Relaxed surfaces of BaAc3Cu2N4 (Amm2)

Miller indices refer to the conventional cell with roughly a = 5.6 Å, b = 5.6 Å, c = 12.7 Å. A slab's termination, or an adsorbate's site, needn't be the most stable one. Unless it was free, the lattice is the bulk crystal's, which may come from another functional.

A (100) slab with AcBaCuN2 beyond the crystal's formula (Ac7Ba3Cu5N10), relaxed in r2SCAN:
25
Lattice="5.6281 0 0 2.8141 6.2168 0 0 0 27.0523" pbc="T T F"
Ba 5.628 4.317 7.748
Ac 2.814 1.888 8.036
Cu 2.814 6.129 8.048
N 5.628 1.753 8.143
N 2.814 4.231 8.111
N 2.814 1.943 10.625
N 5.628 4.392 10.606
Cu 2.814 0.037 10.658
Ac 5.628 1.931 10.744
Ac 2.814 4.464 10.702
N 5.628 1.812 13.526
Ac 2.814 1.878 13.526
N 2.814 4.276 13.526
Ba 5.628 4.506 13.526
Cu 2.814 6.173 13.526
Ac 5.628 1.931 16.309
Cu 2.814 0.037 16.394
N 2.814 1.943 16.427
N 5.628 4.392 16.447
Ac 2.814 4.464 16.351
N 5.628 1.753 18.909
N 2.814 4.231 18.942
Ac 2.814 1.888 19.016
Cu 2.814 6.129 19.004
Ba 5.628 4.317 19.304

A (100) slab with AcBa3N2 beyond the crystal's formula (Ac16Ba8Cu10N22), relaxed in r2SCAN:
56
Lattice="6.824 0 0 2.1822 10.2546 0 0 0 32.6784" pbc="T T F"
Ba 4.71 2.786 8.001
Ba 2.924 6.833 7.986
N 4.262 5.01 8.95
N 3.85 1.725 10.533
N 1.544 6.907 10.47
Ac 6.037 5.795 10.639
Ac 1.617 0.763 10.745
Cu 5.584 2.444 10.829
Cu 3.225 7.736 10.792
Ac 7.167 9.396 10.766
Ac 2.696 4.343 10.854
N 4.957 8.444 10.925
N 7.252 3.265 10.966
N 1.513 0.678 13.42
N 7.113 9.393 13.407
Ba 3.932 1.777 13.527
Cu 4.316 5.051 13.544
N 5.996 5.81 13.508
Ba 1.587 6.902 13.507
Ac 4.879 8.378 13.542
Cu 8.83 10.168 13.471
Ac 7.188 3.265 13.582
N 2.595 4.268 13.581
Ac 1.585 0.712 16.339
N 3.841 1.703 16.339
Cu 5.555 2.491 16.339
N 7.294 3.282 16.339
Ac 2.739 4.334 16.339
Ac 6.087 5.853 16.339
N 1.498 6.903 16.339
Cu 3.223 7.662 16.339
N 4.969 8.441 16.339
Ac 7.243 9.453 16.339
Ac 7.188 3.265 19.097
N 2.595 4.268 19.098
Cu 4.316 5.051 19.134
Ac 4.879 8.378 19.136
Ba 3.932 1.777 19.152
N 5.996 5.81 19.17
Ba 1.587 6.902 19.172
Cu 8.83 10.168 19.207
N 1.513 0.678 19.259
N 7.113 9.393 19.272
N 7.252 3.265 21.713
Cu 5.584 2.444 21.85
Ac 2.696 4.343 21.824
N 4.957 8.444 21.754
Ac 1.617 0.763 21.933
Cu 3.225 7.736 21.886
Ac 7.167 9.396 21.912
Ac 6.037 5.795 22.04
N 3.85 1.725 22.145
N 1.544 6.907 22.209
N 4.262 5.01 23.729
Ba 4.71 2.786 24.678
Ba 2.924 6.833 24.693

A (100) slab with Ac2Ba2N4 beyond the crystal's formula (Ac14Ba6Cu8N20), relaxed in r2SCAN:
48
Lattice="6.824 0 0 2.1822 10.2546 0 0 0 27.0523" pbc="T T F"
Ba 1.522 6.876 7.738
Ba 3.924 1.765 7.778
Cu 4.351 5.064 8.017
Cu 8.915 10.204 8.038
Ac 7.343 3.312 8.066
N 2.63 4.282 8.092
N 6.014 5.799 8.149
N 7.182 9.432 8.128
N 1.577 0.69 8.21
Ac 5.019 8.476 8.238
N 1.47 6.822 10.548
N 4.046 1.867 10.646
Cu 5.728 2.596 10.694
N 7.454 3.378 10.65
Ac 2.832 4.528 10.682
N 5.327 8.612 10.708
Ac 7.583 9.425 10.691
Ac 1.873 0.843 10.799
Ac 6.175 5.917 10.762
N 1.703 0.739 13.516
N 2.796 4.348 13.509
Cu 4.514 5.123 13.522
N 6.206 5.866 13.536
Ba 1.843 7.002 13.485
Ac 5.128 8.505 13.455
N 7.299 9.475 13.543
Cu 2.193 10.251 13.53
Ba 4.164 1.874 13.567
Ac 7.449 3.378 13.597
Ac 1.672 0.789 16.29
N 0.823 3.484 16.345
Ac 6.376 5.97 16.253
Ac 3.08 4.298 16.361
N 1.725 6.995 16.407
Cu 3.407 7.723 16.359
N 5.133 8.505 16.402
Ac 7.335 9.655 16.37
N 3.791 1.694 16.504
Ac 7.34 3.349 18.814
N 6.08 5.818 18.843
N 1.511 0.672 18.903
N 2.679 4.305 18.924
Cu 4.411 5.077 19.014
Ac 5.022 8.44 18.986
N 7.133 9.409 18.96
Cu 8.854 10.191 19.035
Ba 3.843 1.748 19.315
Ba 1.603 6.892 19.275
